Relaxed structures: P-3m1 Mg3Sb2(0001) on Fd-3m Si(100)

5 cells of Mg3Sb2(0001) on 6 of Si(100), with [1-100] along [011]; the film is strained by +1.1% and −2.7% in the plane and +0.6% along its normal. The learned potential PET-MAD placed the film on the substrate, for up to three pairs of terminations. DFT then relaxed up to 6 Å on each side of the interface, with the rest of the substrate held and the rest of the film rigid, and the same atoms of each slab alone.

The interface (12 H, 60 Mg, 40 Sb and 102 Si atoms), relaxed in r2SCAN+rVV10:
214
Lattice="-7.6806 0 0 -3.8403 -11.5209 0 0 0 64.8" pbc="T T F"
H -9.598 -9.861 6.506
H -5.758 -9.861 6.506
H -9.598 -6.021 6.506
H -5.758 -6.021 6.506
H -5.758 -2.181 6.506
H -1.918 -2.181 6.506
H -9.606 -7.83 7.656
H -5.766 -7.83 7.656
H -5.766 -3.99 7.656
H -1.926 -3.99 7.656
H -5.766 -0.15 7.656
H -1.926 -0.15 7.656
Si -9.601 -9.298 7.88
Si -5.761 -9.298 7.88
Si -5.761 -5.457 7.88
Si -1.92 -5.457 7.88
Si -5.761 -1.617 7.88
Si -1.92 -1.617 7.88
Si -7.682 -9.625 9.171
Si -3.842 -9.625 9.171
Si -7.682 -5.785 9.171
Si -3.842 -5.785 9.171
Si -7.682 -1.945 9.171
Si -3.842 -1.945 9.171
Si -7.68 -7.703 10.527
Si -3.84 -7.703 10.527
Si -7.68 -3.863 10.527
Si -3.84 -3.863 10.527
Si -7.68 -0.022 10.527
Si -3.84 -0.022 10.527
Si -9.601 -11.519 11.883
Si -5.761 -11.519 11.883
Si -9.601 -7.679 11.883
Si -5.761 -7.679 11.883
Si -5.761 -3.838 11.883
Si -1.921 -3.838 11.883
Si -9.601 -9.601 13.238
Si -5.76 -9.601 13.238
Si -5.76 -5.76 13.238
Si -1.92 -5.76 13.238
Si -5.76 -1.92 13.238
Si -1.92 -1.92 13.238
Si -7.681 -9.601 14.596
Si -3.84 -9.601 14.596
Si -7.681 -5.76 14.596
Si -3.84 -5.76 14.596
Si -7.681 -1.92 14.596
Si -3.84 -1.92 14.596
Si -7.681 -7.681 15.953
Si -3.84 -7.681 15.953
Si -7.681 -3.84 15.953
Si -3.84 -3.84 15.953
Si -3.84 0 15.953
Si 0 0 15.953
Si -9.601 -7.681 17.311
Si -5.76 -7.681 17.311
Si -5.76 -3.84 17.311
Si -1.92 -3.84 17.311
Si -5.76 0 17.311
Si -1.92 0 17.311
Si -9.601 -9.601 18.669
Si -5.76 -9.601 18.669
Si -5.76 -5.76 18.669
Si -1.92 -5.76 18.669
Si -5.76 -1.92 18.669
Si -1.92 -1.92 18.669
Si -7.681 -9.601 20.026
Si -3.84 -9.601 20.026
Si -7.681 -5.76 20.026
Si -3.84 -5.76 20.026
Si -7.681 -1.92 20.026
Si -3.84 -1.92 20.026
Si -7.681 -7.681 21.384
Si -3.84 -7.681 21.384
Si -7.681 -3.84 21.384
Si -3.84 -3.84 21.384
Si -3.84 0 21.384
Si 0 0 21.384
Si -9.601 -7.681 22.742
Si -5.76 -7.681 22.742
Si -5.76 -3.84 22.742
Si -1.92 -3.84 22.742
Si -5.76 0 22.742
Si -1.92 0 22.742
Si -9.601 -9.601 24.1
Si -5.76 -9.601 24.1
Si -5.76 -5.76 24.1
Si -1.92 -5.76 24.1
Si -5.76 -1.92 24.1
Si -1.92 -1.92 24.1
Si -3.823 -9.604 25.414
Si -3.84 -5.686 25.45
Si -7.679 -1.998 25.45
Si -7.702 -9.602 25.539
Si -7.687 -5.86 25.453
Si -3.847 -1.822 25.455
Si -3.827 -7.652 26.711
Si -7.667 -0.034 26.713
Si -7.708 -3.972 26.78
Si -3.868 -3.713 26.78
Si -7.708 -11.508 26.96
Si -7.708 -7.697 26.957
Si -5.651 -7.675 28.139
Si -5.79 -3.874 28.129
Si -1.95 -3.813 28.127
Si -1.811 -0.015 28.141
Si -9.738 -7.645 28.272
Si -5.899 -0.043 28.277
Si -5.193 -9.604 29.441
Si -5.206 -5.746 29.432
Si -1.371 -1.943 29.434
Si -10.414 -9.602 29.477
Si -2.726 -5.653 29.457
Si -6.57 -2.036 29.464
Mg -3.836 -7.436 31.448
Mg -6.791 -5.229 31.505
Mg -2.957 -2.474 31.5
Mg -7.662 -0.263 31.459
Mg -6.762 -9.618 31.55
Sb -9.646 -9.612 32.026
Sb -1.997 -5.16 31.994
Sb -5.838 -2.538 32.002
Sb -5.988 -7.381 33.128
Sb -2.142 -0.333 33.123
Mg -8.714 -7.259 33.92
Mg -4.842 -0.468 33.979
Mg -4.581 -5.184 34.4
Mg -8.41 -2.546 34.373
Mg -4.759 -9.621 34.498
Sb -7.217 -4.941 35.824
Sb -3.373 -2.788 35.818
Sb -3.279 -7.346 35.901
Sb -7.123 -0.387 35.903
Sb -7.235 -9.629 35.999
Mg -9.784 -9.627 36.915
Mg -5.944 -7.322 36.915
Mg -2.104 -5.018 36.915
Mg -5.944 -2.714 36.915
Mg -2.104 -0.41 36.915
Mg -7.167 -9.628 38.825
Mg -3.326 -7.324 38.825
Mg -7.167 -5.02 38.825
Mg -3.326 -2.716 38.825
Mg -7.167 -0.412 38.825
Sb -9.772 -9.627 39.845
Sb -5.931 -7.323 39.845
Sb -2.091 -5.019 39.845
Sb -5.931 -2.715 39.845
Sb -2.091 -0.41 39.845
Mg -4.636 -9.627 41.493
Mg -8.476 -7.323 41.493
Mg -4.636 -5.019 41.493
Mg -8.476 -2.715 41.493
Mg -4.636 -0.41 41.493
Sb -7.179 -9.627 43.141
Sb -3.339 -7.323 43.141
Sb -7.179 -5.019 43.141
Sb -3.339 -2.715 43.141
Sb -7.179 -0.411 43.141
Mg -9.784 -9.627 44.162
Mg -5.944 -7.322 44.162
Mg -2.104 -5.018 44.162
Mg -5.944 -2.714 44.162
Mg -2.104 -0.41 44.162
Mg -7.167 -9.628 46.072
Mg -3.326 -7.324 46.072
Mg -7.167 -5.02 46.072
Mg -3.326 -2.716 46.072
Mg -7.167 -0.412 46.072
Sb -9.772 -9.627 47.092
Sb -5.931 -7.323 47.092
Sb -2.091 -5.019 47.092
Sb -5.931 -2.715 47.092
Sb -2.091 -0.41 47.092
Mg -4.636 -9.627 48.74
Mg -8.476 -7.323 48.74
Mg -4.636 -5.019 48.74
Mg -8.476 -2.715 48.74
Mg -4.636 -0.41 48.74
Sb -7.179 -9.627 50.388
Sb -3.339 -7.323 50.388
Sb -7.179 -5.019 50.388
Sb -3.339 -2.715 50.388
Sb -7.179 -0.411 50.388
Mg -9.784 -9.627 51.408
Mg -5.944 -7.322 51.408
Mg -2.104 -5.018 51.408
Mg -5.944 -2.714 51.408
Mg -2.104 -0.41 51.408
Mg -7.167 -9.628 53.318
Mg -3.326 -7.324 53.318
Mg -7.167 -5.02 53.318
Mg -3.326 -2.716 53.318
Mg -7.167 -0.412 53.318
Sb -9.769 -9.629 54.342
Sb -5.928 -7.325 54.342
Sb -2.088 -5.02 54.342
Sb -5.928 -2.716 54.342
Sb -2.088 -0.412 54.342
Mg -4.615 -9.631 55.928
Mg -8.456 -7.327 55.928
Mg -4.615 -5.022 55.928
Mg -8.456 -2.718 55.928
Mg -4.615 -0.414 55.928
Sb -7.084 -9.63 57.669
Sb -3.243 -7.326 57.669
Sb -7.084 -5.022 57.669
Sb -3.243 -2.718 57.669
Sb -7.084 -0.413 57.669
Mg -9.695 -9.628 58.419
Mg -5.855 -7.324 58.419
Mg -2.015 -5.02 58.419
Mg -5.855 -2.716 58.419
Mg -2.015 -0.412 58.419

The strained slab of P-3m1 Mg3Sb2(0001) alone (60 Mg and 40 Sb atoms), relaxed in r2SCAN+rVV10:
100
Lattice="-7.6806 0 0 -3.8403 -11.5209 0 0 0 40.32" pbc="T T F"
Mg -7.307 -9.63 6.849
Mg -3.469 -7.33 6.849
Mg -7.308 -5.021 6.83
Mg -7.307 -0.416 6.837
Mg -3.468 -2.72 6.854
Sb -9.916 -9.634 7.569
Sb -6.078 -7.323 7.566
Sb -2.233 -5.025 7.567
Sb -6.078 -2.719 7.566
Sb -2.233 -0.414 7.566
Mg -4.692 -9.655 9.322
Mg -8.535 -7.329 9.316
Mg -4.698 -5.038 9.316
Mg -8.532 -2.735 9.319
Mg -4.695 -0.421 9.316
Sb -7.221 -9.643 10.953
Sb -3.381 -7.34 10.953
Sb -7.221 -5.035 10.955
Sb -3.381 -2.731 10.952
Sb -7.22 -0.428 10.955
Mg -9.823 -9.644 11.97
Mg -5.983 -7.34 11.97
Mg -2.143 -5.036 11.97
Mg -5.983 -2.732 11.97
Mg -2.143 -0.428 11.97
Mg -7.205 -9.646 13.88
Mg -3.365 -7.342 13.88
Mg -7.205 -5.037 13.88
Mg -3.365 -2.733 13.88
Mg -7.205 -0.429 13.88
Sb -9.81 -9.645 14.9
Sb -5.97 -7.341 14.9
Sb -2.13 -5.036 14.9
Sb -5.97 -2.732 14.9
Sb -2.13 -0.428 14.9
Mg -4.675 -9.645 16.548
Mg -8.515 -7.341 16.548
Mg -4.675 -5.036 16.548
Mg -8.515 -2.732 16.548
Mg -4.675 -0.428 16.548
Sb -7.218 -9.645 18.196
Sb -3.378 -7.341 18.196
Sb -7.218 -5.037 18.196
Sb -3.378 -2.733 18.196
Sb -7.218 -0.428 18.196
Mg -9.823 -9.644 19.217
Mg -5.983 -7.34 19.217
Mg -2.143 -5.036 19.217
Mg -5.983 -2.732 19.217
Mg -2.143 -0.428 19.217
Mg -7.205 -9.646 21.127
Mg -3.365 -7.342 21.127
Mg -7.205 -5.037 21.127
Mg -3.365 -2.733 21.127
Mg -7.205 -0.429 21.127
Sb -9.81 -9.645 22.147
Sb -5.97 -7.341 22.147
Sb -2.13 -5.036 22.147
Sb -5.97 -2.732 22.147
Sb -2.13 -0.428 22.147
Mg -4.675 -9.645 23.795
Mg -8.515 -7.341 23.795
Mg -4.675 -5.036 23.795
Mg -8.515 -2.732 23.795
Mg -4.675 -0.428 23.795
Sb -7.218 -9.645 25.443
Sb -3.378 -7.341 25.443
Sb -7.218 -5.037 25.443
Sb -3.378 -2.733 25.443
Sb -7.218 -0.428 25.443
Mg -9.823 -9.644 26.464
Mg -5.983 -7.34 26.464
Mg -2.143 -5.036 26.464
Mg -5.983 -2.732 26.464
Mg -2.143 -0.428 26.464
Mg -7.205 -9.646 28.373
Mg -3.365 -7.342 28.373
Mg -7.205 -5.037 28.373
Mg -3.365 -2.733 28.373
Mg -7.205 -0.429 28.373
Sb -9.807 -9.646 29.397
Sb -5.967 -7.342 29.397
Sb -2.127 -5.038 29.397
Sb -5.967 -2.734 29.397
Sb -2.127 -0.43 29.397
Mg -4.654 -9.649 30.983
Mg -8.494 -7.344 30.983
Mg -4.654 -5.04 30.983
Mg -8.494 -2.736 30.983
Mg -4.654 -0.432 30.983
Sb -7.122 -9.648 32.724
Sb -3.282 -7.343 32.724
Sb -7.122 -5.039 32.724
Sb -3.282 -2.735 32.724
Sb -7.122 -0.431 32.724
Mg -9.734 -9.646 33.474
Mg -5.894 -7.342 33.474
Mg -2.053 -5.038 33.474
Mg -5.894 -2.733 33.474
Mg -2.053 -0.429 33.474
